Relaxed surfaces of HoIrSi (Pnma)

Miller indices refer to the conventional cell with roughly a = 6.7 Å, b = 4.2 Å, c = 7.4 Å. A slab's termination, or an adsorbate's site, needn't be the most stable one. Unless it was free, the lattice is the bulk crystal's, which may come from another functional.

A (101) slab (8 Ho, 8 Ir and 8 Si atoms), relaxed in RPBE:
24
Lattice="4.25 0 0 0 10.1588 0 0 0 23.5794" pbc="T T F"
Ho 1.062 4.416 7.693
Ho 3.187 9.343 7.688
Si 3.187 2.203 7.786
Ir 1.062 7.392 8.412
Si 3.187 6.291 8.693
Ir 1.062 1.636 8.813
Ir 3.187 3.862 9.651
Si 1.062 9.398 9.726
Ir 3.187 8.221 10.451
Si 1.062 3.06 10.811
Ho 3.187 1.033 10.86
Ho 1.062 6.088 10.869
Ho 3.187 4.071 12.711
Ho 1.062 9.125 12.72
Si 3.187 7.099 12.768
Ir 1.062 1.938 13.128
Si 3.187 0.761 13.854
Ir 1.062 6.297 13.929
Ir 3.187 8.523 14.766
Si 1.062 3.868 14.886
Ir 3.187 2.767 15.168
Si 1.062 7.956 15.794
Ho 1.062 0.816 15.892
Ho 3.187 5.742 15.886

A (101) slab with H added as an adsorbate (1 H, 16 Ho, 16 Ir and 16 Si atoms), relaxed in RPBE with the first 24 atoms held:
49
Lattice="8.5 0 0 0 10.1588 0 0 0 23.5794" pbc="T T F"
Ho 1.062 4.416 6.443
Ho 5.312 4.416 6.443
Ho 3.187 9.343 6.438
Ho 7.437 9.343 6.438
Si 3.187 2.203 6.536
Si 7.437 2.203 6.536
Ir 1.062 7.392 7.162
Ir 5.312 7.392 7.162
Si 3.187 6.291 7.443
Si 7.437 6.291 7.443
Ir 1.062 1.636 7.563
Ir 5.312 1.636 7.563
Ir 3.187 3.862 8.401
Ir 7.437 3.862 8.401
Si 1.062 9.398 8.476
Si 5.312 9.398 8.476
Ir 3.187 8.221 9.201
Ir 7.437 8.221 9.201
Ho 3.187 1.033 9.61
Ho 7.437 1.033 9.61
Si 1.062 3.06 9.561
Si 5.312 3.06 9.561
Ho 1.062 6.088 9.619
Ho 5.312 6.088 9.619
Ho 7.437 4.076 11.445
Ho 3.187 4.062 11.458
Si 3.187 7.085 11.513
Si 7.438 7.105 11.506
Ho 1.075 9.123 11.464
Ho 5.3 9.122 11.464
Ir 1.032 1.927 11.902
Ir 5.342 1.927 11.901
Si 3.187 0.75 12.612
Si 7.437 0.747 12.606
Ir 1.062 6.289 12.673
Ir 5.314 6.289 12.672
Ir 3.189 8.493 13.52
Ir 7.438 8.515 13.504
Si 1.046 3.851 13.599
Si 5.329 3.851 13.598
Ir 3.187 2.757 13.911
Ir 7.438 2.691 14.028
Si 1.06 7.946 14.534
Si 5.317 7.944 14.535
Ho 3.188 5.697 14.616
Ho 7.438 5.717 14.609
Ho 1.084 0.789 14.671
Ho 5.29 0.786 14.669
H 7.421 1.915 15.548

A (101) slab with S added as an adsorbate (16 Ho, 16 Ir, 1 S and 16 Si atoms), relaxed in RPBE with the first 24 atoms held:
49
Lattice="8.5 0 0 0 10.1588 0 0 0 23.5794" pbc="T T F"
Ho 1.062 4.416 6.443
Ho 5.312 4.416 6.443
Ho 3.187 9.343 6.438
Ho 7.437 9.343 6.438
Si 3.187 2.203 6.536
Si 7.437 2.203 6.536
Ir 1.062 7.392 7.162
Ir 5.312 7.392 7.162
Si 3.187 6.291 7.443
Si 7.437 6.291 7.443
Ir 1.062 1.636 7.563
Ir 5.312 1.636 7.563
Ir 3.187 3.862 8.401
Ir 7.437 3.862 8.401
Si 1.062 9.398 8.476
Si 5.312 9.398 8.476
Ir 3.187 8.221 9.201
Ir 7.437 8.221 9.201
Ho 3.187 1.033 9.61
Ho 7.437 1.033 9.61
Si 1.062 3.06 9.561
Si 5.312 3.06 9.561
Ho 1.062 6.088 9.619
Ho 5.312 6.088 9.619
Ho 7.438 4.097 11.43
Ho 3.187 4.064 11.46
Si 3.187 7.096 11.503
Si 7.438 7.119 11.497
Ho 1.074 9.142 11.475
Ho 5.301 9.141 11.475
Ir 1.039 1.931 11.903
Ir 5.337 1.931 11.904
Si 7.437 0.778 12.582
Si 3.187 0.766 12.679
Ir 1.063 6.292 12.653
Ir 5.312 6.291 12.654
Ir 3.187 8.504 13.508
Ir 7.438 8.513 13.503
Si 1.057 3.877 13.577
Si 5.319 3.877 13.576
Ir 3.188 2.802 13.915
Ir 7.438 2.774 13.948
Si 1.064 7.929 14.518
Si 5.311 7.929 14.517
Ho 3.188 5.717 14.643
Ho 7.438 5.73 14.612
Ho 0.969 0.763 14.776
Ho 5.406 0.764 14.776
S 7.437 1.697 16.203

A (101) slab with S added as an adsorbate (16 Ho, 16 Ir, 1 S and 16 Si atoms), relaxed in RPBE with the first 24 atoms held:
49
Lattice="8.5 0 0 0 10.1588 0 0 0 23.5794" pbc="T T F"
Ho 1.062 4.416 6.443
Ho 5.312 4.416 6.443
Ho 3.187 9.343 6.438
Ho 7.437 9.343 6.438
Si 3.187 2.203 6.536
Si 7.437 2.203 6.536
Ir 1.062 7.392 7.162
Ir 5.312 7.392 7.162
Si 3.187 6.291 7.443
Si 7.437 6.291 7.443
Ir 1.062 1.636 7.563
Ir 5.312 1.636 7.563
Ir 3.187 3.862 8.401
Ir 7.437 3.862 8.401
Si 1.062 9.398 8.476
Si 5.312 9.398 8.476
Ir 3.187 8.221 9.201
Ir 7.437 8.221 9.201
Ho 3.187 1.033 9.61
Ho 7.437 1.033 9.61
Si 1.062 3.06 9.561
Si 5.312 3.06 9.561
Ho 1.062 6.088 9.619
Ho 5.312 6.088 9.619
Ho 3.199 4.084 11.475
Ho 7.426 4.084 11.475
Si 3.191 7.089 11.538
Si 7.434 7.089 11.538
Ho 1.063 9.116 11.458
Ho 5.313 9.118 11.459
Ir 1.063 1.926 11.88
Ir 5.313 1.917 11.879
Si 3.191 0.739 12.595
Si 7.434 0.739 12.595
Ir 1.063 6.309 12.646
Ir 5.313 6.27 12.673
Ir 3.182 8.501 13.548
Ir 7.443 8.5 13.548
Si 1.063 3.846 13.606
Si 5.313 3.879 13.678
Ir 3.192 2.758 13.905
Ir 7.433 2.758 13.905
Si 5.312 7.939 14.48
Ho 1.063 0.835 14.633
Ho 5.312 0.8 14.634
Si 1.062 7.939 14.566
Ho 3.091 5.707 14.794
Ho 7.534 5.707 14.795
S 1.063 6.615 16.415
